Relaxed structures: monolayer ZrSe2 on PtTe

The learned potential PET-MAD placed the sheet on the contact. DFT then relaxed the sheet and the contact's outer planes.

The sheet on a slab of the contact (Pt48Se26Te48Zr13), relaxed in r2SCAN+rVV10:
135
Lattice="-3.7923 13.1369 0 -9.4808 -9.8527 0 0 0 31.3987" pbc="T T F"
Te -6.321 -6.569 7.093
Te -9.165 -3.832 7.093
Te -5.372 -2.737 7.093
Te -1.58 -1.642 7.093
Te -8.217 0 7.093
Te -4.424 1.095 7.093
Te -0.632 2.189 7.093
Te -11.061 2.737 7.093
Te -7.269 3.832 7.093
Te -3.476 4.926 7.093
Te -6.321 7.663 7.093
Te -2.528 8.758 7.093
Pt -8.533 -6.021 8.346
Pt -4.74 -4.926 8.346
Pt -7.585 -2.19 8.346
Pt -3.792 -1.095 8.346
Pt 0 0 8.346
Pt -10.429 0.547 8.346
Pt -6.637 1.642 8.346
Pt -2.844 2.737 8.346
Pt -9.481 4.379 8.346
Pt -5.689 5.474 8.346
Pt -1.896 6.568 8.346
Pt -4.74 9.305 8.346
Pt -7.901 -8.211 9.819
Pt -6.953 -4.379 9.819
Pt -3.16 -3.284 9.819
Pt -9.797 -1.642 9.819
Pt -6.005 -0.547 9.819
Pt -2.212 0.547 9.819
Pt -8.849 2.189 9.819
Pt -5.056 3.284 9.819
Pt -1.264 4.379 9.819
Pt -7.901 6.021 9.819
Pt -4.108 7.116 9.819
Pt -3.16 10.947 9.819
Te -6.321 -6.569 11.083
Te -9.165 -3.832 11.083
Te -5.372 -2.737 11.083
Te -1.58 -1.642 11.083
Te -8.217 0 11.083
Te -4.424 1.095 11.083
Te -0.632 2.189 11.083
Te -11.061 2.737 11.083
Te -7.269 3.832 11.083
Te -3.476 4.926 11.083
Te -6.321 7.663 11.083
Te -2.528 8.758 11.083
Te -8.54 -6.009 13.837
Te -4.739 -4.923 13.819
Te -11.372 -3.283 13.835
Te -7.579 -2.172 13.824
Te -3.783 -1.09 13.841
Te -0.005 0 13.841
Te -10.432 0.549 13.818
Te -6.642 1.647 13.839
Te -9.498 4.38 13.824
Te -5.692 5.464 13.835
Te -4.731 9.295 13.824
Te -2.846 2.739 13.863
Pt -7.912 -8.197 15.098
Pt -10.745 -5.464 15.117
Pt -6.945 -4.363 15.08
Pt -9.79 -1.635 15.094
Pt -5.993 -0.541 15.102
Pt -2.208 0.547 15.123
Pt -8.862 2.196 15.094
Pt -5.066 3.283 15.118
Pt -7.915 6.021 15.077
Pt -4.111 7.103 15.095
Pt -6.943 9.844 15.082
Pt -3.161 10.941 15.096
Pt -10.115 -7.65 16.6
Pt -6.325 -6.545 16.56
Pt -9.142 -3.821 16.575
Pt -5.348 -2.739 16.564
Pt -8.204 0.012 16.572
Pt -4.418 1.097 16.602
Pt -11.08 2.754 16.572
Pt -7.292 3.848 16.575
Pt -3.485 4.919 16.596
Pt -6.334 7.646 16.559
Pt -2.532 8.741 16.57
Pt -5.376 11.476 16.581
Te -8.523 -6.008 17.836
Te -11.358 -3.297 17.81
Te -7.553 -2.174 17.805
Te -3.787 -1.099 17.839
Te -0.023 -0.006 17.822
Te -10.435 0.552 17.772
Te -6.641 1.67 17.819
Te -9.509 4.404 17.813
Te -5.701 5.471 17.835
Te -8.53 8.212 17.832
Te -4.749 9.273 17.808
Te -2.844 2.739 17.86
Se -10.324 -6.028 21.186
Se -6.528 -6.043 21.173
Se -8.445 -2.751 21.218
Se -4.635 -2.76 21.177
Se -6.541 0.508 21.215
Se -2.726 0.522 21.183
Se -12.195 3.808 21.212
Se -8.42 3.791 21.207
Se -4.642 3.809 21.183
Se -6.526 7.102 21.176
Se -2.743 7.117 21.223
Se -4.613 10.391 21.216
Se -10.318 0.525 21.258
Zr -8.42 -7.132 22.761
Zr -10.33 -3.851 22.789
Zr -6.531 -3.856 22.758
Zr -8.425 -0.576 22.814
Zr -4.63 -0.574 22.763
Zr -0.833 -0.56 22.781
Zr -10.311 2.718 22.807
Zr -6.524 2.709 22.779
Zr -2.737 2.717 22.753
Zr -8.421 6.001 22.751
Zr -4.639 6.004 22.766
Zr -6.529 9.289 22.758
Zr -2.739 9.292 22.816
Se -8.42 -4.954 24.331
Se -6.511 -1.681 24.341
Se -2.739 -1.663 24.329
Se -4.619 1.616 24.326
Se -0.841 1.636 24.326
Se -10.312 4.928 24.336
Se -6.53 4.91 24.327
Se -2.75 4.895 24.33
Se -8.425 8.188 24.318
Se -4.656 8.187 24.343
Se -10.326 -1.676 24.37
Se -12.223 1.638 24.365
Se -8.407 1.625 24.364
